Relaxed structures: Pmn21 Ag3AsS4(010) on P21/m PbTi3O7(001)

1 cell of Ag3AsS4(010) on 2 of PbTi3O7(001), with [001] along [100]; the film is strained by +0.4% and −1.4% in the plane and +0.8% along its normal. The learned potential PET-MAD placed the film on the substrate, for up to three pairs of terminations. DFT then relaxed up to 6 Å on each side of the interface, with the rest of the substrate held and the rest of the film rigid, and the same atoms of each slab alone.

The interface (24 Ag, 8 As, 56 O, 8 Pb, 32 S and 24 Ti atoms), relaxed in r2SCAN+rVV10:
152
Lattice="0 6.5848 0 -7.6159 0 0 0 0 61.44" pbc="T T F"
O -4.762 1.172 6.691
O -0.954 1.172 6.691
Pb -6.668 2.668 6.944
Pb -2.86 2.668 6.944
O -4.762 4.562 7.85
O -0.954 4.562 7.85
Ti -4.765 6.394 7.897
Ti -0.957 6.394 7.897
O -6.668 6.572 8.188
O -2.86 6.572 8.188
O -6.667 2.515 9.255
O -2.86 2.515 9.255
O -4.763 0.556 9.714
O -0.955 0.556 9.714
Ti -6.667 0.778 9.98
Ti -2.859 0.778 9.98
Pb -4.762 3.824 10.101
Pb -0.954 3.824 10.101
O -6.667 5.472 10.704
O -2.86 5.472 10.704
O -6.667 1.133 11.875
O -2.859 1.133 11.875
Ti -6.664 5.727 12.496
Ti -2.856 5.727 12.496
O -6.664 3.81 12.785
O -2.856 3.81 12.785
O -4.76 5.806 12.9
O -0.952 5.806 12.9
Ti -6.664 2.176 13.465
Ti -2.856 2.176 13.465
O -4.76 1.917 13.926
O -0.952 1.917 13.926
O -6.664 0.093 14.375
O -2.856 0.093 14.375
Ti -4.76 6.419 14.836
Ti -0.952 6.419 14.836
O -6.664 2.789 15.401
O -2.856 2.789 15.401
O -4.76 4.785 15.516
O -0.952 4.785 15.516
Ti -4.76 2.868 15.804
Ti -0.952 2.868 15.804
O -4.76 0.895 16.428
O -0.952 0.895 16.428
O -4.76 3.151 17.602
O -0.952 3.151 17.602
Pb -6.664 4.875 17.853
Pb -2.856 4.875 17.853
Ti -4.76 1.275 18.384
Ti -0.952 1.275 18.384
O -6.664 1.482 18.671
O -2.856 1.482 18.671
O -4.76 6.071 18.872
O -0.952 6.071 18.872
O -6.664 4.048 20.041
O -2.856 4.048 20.041
O -4.76 2.053 20.242
O -0.952 2.053 20.242
Ti -6.664 2.26 20.53
Ti -2.856 2.26 20.53
Pb -4.76 5.244 21.061
Pb -0.952 5.244 21.061
O -6.664 0.384 21.311
O -2.856 0.384 21.311
O -6.663 2.634 22.485
O -2.855 2.636 22.482
Ti -2.857 0.649 23.114
Ti -6.665 0.654 23.114
O -6.663 5.315 23.386
O -2.854 5.314 23.386
O -4.759 0.713 23.505
O -0.95 0.713 23.505
Ti -6.664 3.692 24.054
Ti -2.856 3.687 24.053
O -4.76 3.501 24.506
O -0.95 3.5 24.507
O -6.662 1.551 24.975
O -2.855 1.565 24.958
Ti -4.755 1.21 25.477
Ti -0.954 1.211 25.477
O -6.662 4.225 26.019
O -2.855 4.229 26.023
O -4.73 6.181 26.14
O -0.979 6.182 26.139
Ti -4.763 4.199 26.341
Ti -0.955 4.199 26.341
O -4.735 2.42 26.933
O -0.975 2.42 26.934
Ag -4.705 0.994 28.827
Ag -1.014 0.997 28.831
S -4.828 5.072 28.823
S -0.877 5.076 28.822
As -6.661 4.354 29.835
S -6.664 2.195 29.892
Ag -2.85 4.334 30.291
S -2.859 1.815 30.409
S -6.657 5.341 31.784
Ag -6.663 1.34 32.244
As -2.854 1.004 32.443
S -2.854 5.408 32.56
Ag -5.04 4.152 33.265
Ag -0.671 4.156 33.255
S -4.618 1.707 33.579
S -1.092 1.713 33.579
S -4.896 5 35.699
S -0.81 4.996 35.696
Ag -4.538 0.889 36.014
Ag -1.16 0.859 36.001
S -6.673 2.126 36.829
As -6.661 4.313 36.816
Ag -2.846 4.56 37.111
S -2.838 1.966 37.496
S -6.641 5.259 38.797
Ag -6.662 1.255 39.191
As -2.854 1.023 39.476
S -2.856 5.421 39.472
Ag -4.966 4.155 40.292
Ag -0.723 4.179 40.278
S -4.618 1.707 40.597
S -1.092 1.713 40.597
S -4.896 5 42.718
S -0.81 4.996 42.714
Ag -4.538 0.889 43.033
Ag -1.16 0.859 43.019
S -6.673 2.126 43.847
As -6.661 4.313 43.835
Ag -2.846 4.56 44.129
S -2.838 1.966 44.515
S -6.641 5.259 45.816
Ag -6.662 1.255 46.209
As -2.854 1.023 46.495
S -2.856 5.421 46.491
Ag -4.966 4.155 47.31
Ag -0.723 4.179 47.297
S -4.618 1.707 47.616
S -1.092 1.713 47.616
S -4.896 5 49.736
S -0.81 4.996 49.733
Ag -1.16 0.859 50.038
Ag -4.538 0.889 50.052
As -6.661 4.311 50.815
S -6.663 2.124 50.852
Ag -2.856 4.518 51.267
S -2.84 1.894 51.599
S -6.658 5.305 52.774
Ag -6.659 1.364 53.274
As -2.848 0.985 53.626
S -2.848 5.379 53.668
Ag -4.931 3.857 53.781
Ag -0.767 3.856 53.778
S -4.601 1.65 54.748
S -1.096 1.653 54.753

The strained slab of Pmn21 Ag3AsS4(010) alone (24 Ag, 8 As and 32 S atoms), relaxed in r2SCAN+rVV10:
64
Lattice="0 6.5848 0 -7.6159 0 0 0 0 40.32" pbc="T T F"
S -4.886 4.911 7.075
S -0.812 4.913 7.074
Ag -4.596 0.547 8.033
Ag -1.112 0.548 8.03
S -6.661 2.072 8.188
As -6.657 4.272 8.187
Ag -2.849 4.648 8.554
S -2.853 1.996 9.043
S -6.653 5.207 10.203
Ag -6.66 1.244 10.596
As -2.85 0.996 11.002
S -2.849 5.39 10.991
Ag -5.02 4.143 11.765
Ag -0.678 4.146 11.756
S -4.614 1.677 12.09
S -1.088 1.684 12.09
S -4.892 4.971 14.21
S -0.806 4.967 14.207
Ag -1.156 0.83 14.512
Ag -4.534 0.86 14.525
S -6.669 2.096 15.34
As -6.657 4.284 15.327
Ag -2.842 4.531 15.622
S -2.834 1.937 16.007
S -6.637 5.23 17.308
Ag -6.658 1.226 17.702
As -2.85 0.994 17.987
S -2.852 5.392 17.983
Ag -4.962 4.125 18.802
Ag -0.72 4.15 18.789
S -4.614 1.677 19.108
S -1.088 1.684 19.108
S -4.892 4.971 21.228
S -0.806 4.967 21.225
Ag -1.156 0.83 21.53
Ag -4.534 0.86 21.544
As -6.657 4.284 22.346
S -6.669 2.096 22.358
Ag -2.842 4.531 22.64
S -2.834 1.937 23.026
S -6.637 5.23 24.327
Ag -6.658 1.226 24.72
As -2.85 0.994 25.006
S -2.852 5.392 25.002
Ag -4.962 4.125 25.821
Ag -0.72 4.15 25.808
S -4.614 1.677 26.127
S -1.088 1.684 26.127
S -4.892 4.971 28.247
S -0.806 4.967 28.244
Ag -1.156 0.83 28.549
Ag -4.534 0.86 28.563
As -6.657 4.282 29.326
S -6.66 2.095 29.363
Ag -2.852 4.489 29.777
S -2.836 1.864 30.11
S -6.654 5.276 31.285
Ag -6.655 1.334 31.785
As -2.844 0.956 32.137
S -2.844 5.349 32.179
Ag -4.927 3.827 32.292
Ag -0.763 3.827 32.289
S -4.598 1.621 33.259
S -1.092 1.624 33.264

The interface (24 Ag, 8 As, 56 O, 8 Pb, 32 S and 24 Ti atoms), relaxed in r2SCAN+rVV10:
152
Lattice="0 6.5848 0 -7.6159 0 0 0 0 61.44" pbc="T T F"
O -6.661 0.889 6.563
O -2.853 0.889 6.563
O -6.661 3.872 7.041
O -2.853 3.872 7.041
Ti -6.66 5.826 7.289
Ti -2.852 5.826 7.289
O -4.758 5.766 7.582
O -0.95 5.766 7.582
Ti -6.66 2.302 7.84
Ti -2.852 2.302 7.84
O -4.758 1.983 8.422
O -0.95 1.983 8.422
O -6.661 6.561 9.049
O -2.853 6.561 9.049
Ti -4.757 6.417 9.458
Ti -0.949 6.417 9.458
O -6.662 2.863 9.839
O -2.854 2.863 9.839
O -4.756 4.82 10.171
O -0.948 4.82 10.171
Ti -4.762 2.895 10.305
Ti -0.954 2.895 10.305
O -4.761 0.94 10.969
O -0.953 0.94 10.969
O -4.76 3.151 12.129
O -0.952 3.151 12.129
Pb -6.664 4.875 12.379
Pb -2.856 4.875 12.379
Ti -4.76 1.275 12.91
Ti -0.952 1.275 12.91
O -6.664 1.482 13.197
O -2.856 1.482 13.197
O -4.76 6.071 13.399
O -0.952 6.071 13.399
O -6.664 4.048 14.567
O -2.856 4.048 14.567
O -4.76 2.053 14.768
O -0.952 2.053 14.768
Ti -6.664 2.26 15.056
Ti -2.856 2.26 15.056
Pb -4.76 5.244 15.587
Pb -0.952 5.244 15.587
O -6.664 0.384 15.837
O -2.856 0.384 15.837
O -6.664 2.64 17.011
O -2.856 2.64 17.011
Ti -6.664 0.667 17.635
Ti -2.856 0.667 17.635
O -6.664 5.335 17.924
O -2.856 5.335 17.924
O -4.76 0.746 18.039
O -0.952 0.746 18.039
Ti -6.664 3.701 18.604
Ti -2.856 3.701 18.604
O -4.76 3.442 19.065
O -0.952 3.442 19.065
O -6.664 1.618 19.514
O -2.856 1.618 19.514
Ti -4.76 1.359 19.975
Ti -0.952 1.359 19.975
O -6.664 4.314 20.54
O -2.856 4.314 20.54
O -4.76 6.31 20.655
O -0.952 6.31 20.655
Ti -4.76 4.393 20.944
Ti -0.952 4.393 20.944
O -4.759 2.415 21.56
O -0.95 2.401 21.578
O -0.952 4.657 22.724
O -4.757 4.652 22.752
Pb -6.675 6.321 23.229
Pb -2.838 6.322 23.228
Ti -4.756 2.752 23.482
Ti -0.947 2.78 23.484
O -6.655 2.967 23.778
O -2.859 2.964 23.78
O -4.759 0.975 24.023
O -0.948 1.07 24.232
O -0.948 3.757 25.181
O -4.756 3.414 25.345
O -6.481 5.605 25.491
O -3.031 5.604 25.488
Ti -6.66 3.756 25.563
Ti -2.855 3.755 25.563
Pb -4.755 0.454 26.344
Pb -0.948 0.906 26.592
O -6.891 2.528 26.873
O -2.619 2.528 26.873
S -6.485 5.611 28.777
S -2.995 5.612 28.771
Ag -6.89 3.155 29.123
Ag -2.581 3.157 29.124
S -4.738 1.86 29.908
As -4.738 6.258 29.949
Ag -0.935 5.883 30.186
S -0.93 1.989 30.597
S -4.729 5.278 31.904
Ag -4.737 2.646 32.291
As -0.928 2.969 32.563
S -0.924 5.159 32.587
Ag -6.385 6.426 33.371
Ag -3.075 6.427 33.379
S -6.782 2.291 33.693
S -2.692 2.297 33.693
S -6.5 5.592 35.81
S -2.97 5.588 35.813
Ag -6.85 3.144 36.115
Ag -2.612 3.115 36.129
S -4.747 1.878 36.943
As -4.735 6.275 36.931
Ag -0.92 6.028 37.225
S -0.912 2.037 37.611
S -4.715 5.329 38.912
Ag -4.736 2.748 39.305
As -0.928 2.981 39.591
S -0.93 5.167 39.587
Ag -6.413 6.409 40.393
Ag -3.04 6.434 40.406
S -6.782 2.291 40.712
S -2.692 2.297 40.712
S -6.5 5.592 42.829
S -2.97 5.588 42.832
Ag -6.85 3.144 43.134
Ag -2.612 3.115 43.148
As -4.735 6.275 43.95
S -4.747 1.878 43.962
Ag -0.92 6.028 44.244
S -0.912 2.037 44.63
S -4.715 5.329 45.93
Ag -4.736 2.748 46.324
As -0.928 2.981 46.61
S -0.93 5.167 46.606
Ag -6.413 6.409 47.412
Ag -3.04 6.434 47.425
S -6.782 2.291 47.731
S -2.692 2.297 47.731
S -6.5 5.592 49.847
S -2.97 5.588 49.851
Ag -6.85 3.144 50.153
Ag -2.612 3.115 50.166
As -4.735 6.277 50.93
S -4.738 1.879 50.967
Ag -0.93 6.07 51.381
S -0.914 2.11 51.713
S -4.732 5.283 52.889
Ag -4.733 2.64 53.389
As -0.922 3.018 53.74
S -0.922 5.21 53.782
Ag -6.457 0.147 53.893
Ag -3.005 0.147 53.896
S -6.786 2.35 54.867
S -2.676 2.353 54.863
